Relaxed structures: P42/mnm TiO2(100) on I4/mmm CaO2(001)

3 cells of TiO2(100) on 4 of CaO2(001), with [010] along [110]; the film is strained by +4.3% and +0.9% in the plane and −2.8% along its normal. The learned potential PET-MAD placed the film on the substrate, for up to three pairs of terminations. DFT then relaxed up to 6 Å on each side of the interface, with the rest of the substrate held and the rest of the film rigid, and the same atoms of each slab alone.

The strained slab of P42/mnm TiO2(100) alone (48 O and 24 Ti atoms), relaxed in r2SCAN+rVV10:
72
Lattice="3.2731 3.2731 0 -6.5462 6.5462 0 0 0 30.72" pbc="T T F"
O 1.067 2.673 6.637
O -1.116 4.855 6.637
O -3.298 7.037 6.637
Ti 0.305 4.093 7.564
Ti -1.878 6.275 7.564
Ti -4.06 8.457 7.564
O 2.237 3.844 8.391
O 0.055 6.026 8.391
O -2.127 8.208 8.391
O -0.566 3.223 8.887
O -2.748 5.405 8.887
O -4.93 7.587 8.887
Ti -0.195 1.411 9.782
Ti -2.377 3.593 9.782
Ti -4.559 5.775 9.782
O -1.836 1.953 10.667
O -4.018 4.135 10.667
O -6.2 6.317 10.667
O 0.895 2.502 11.115
O -1.287 4.685 11.115
O -3.469 6.867 11.115
Ti 0.386 4.169 12.015
Ti -1.796 6.351 12.015
Ti -3.978 8.533 12.015
O 2.099 3.705 12.903
O -0.083 5.887 12.903
O -2.265 8.069 12.903
O -0.63 3.161 13.355
O -2.812 5.343 13.355
O -4.994 7.525 13.355
Ti -0.16 1.442 14.244
Ti -2.342 3.624 14.244
Ti -4.524 5.806 14.244
O -1.874 1.906 15.134
O -4.057 4.088 15.134
O -6.239 6.27 15.134
O 0.854 2.451 15.584
O -1.328 4.633 15.584
O -3.51 6.815 15.584
Ti 0.386 4.169 16.474
Ti -1.796 6.351 16.474
Ti -3.978 8.533 16.474
O 2.099 3.705 17.362
O -0.083 5.887 17.362
O -2.265 8.069 17.362
O -0.63 3.161 17.815
O -2.812 5.343 17.815
O -4.994 7.525 17.815
Ti -0.16 1.442 18.704
Ti -2.342 3.624 18.704
Ti -4.524 5.806 18.704
O -1.824 1.964 19.606
O -4.006 4.146 19.606
O -6.189 6.329 19.606
O 0.892 2.501 20.058
O -1.29 4.683 20.058
O -3.472 6.865 20.058
Ti 0.34 4.144 20.935
Ti -1.842 6.326 20.935
Ti -4.024 8.508 20.935
O 2.167 3.772 21.834
O -0.015 5.954 21.834
O -2.197 8.136 21.834
O -0.477 3.309 22.339
O -2.659 5.491 22.339
O -4.841 7.673 22.339
Ti -0.237 1.364 23.155
Ti -2.419 3.546 23.155
Ti -4.601 5.729 23.155
O -1.659 2.127 24.085
O -3.841 4.309 24.085
O -6.023 6.491 24.085
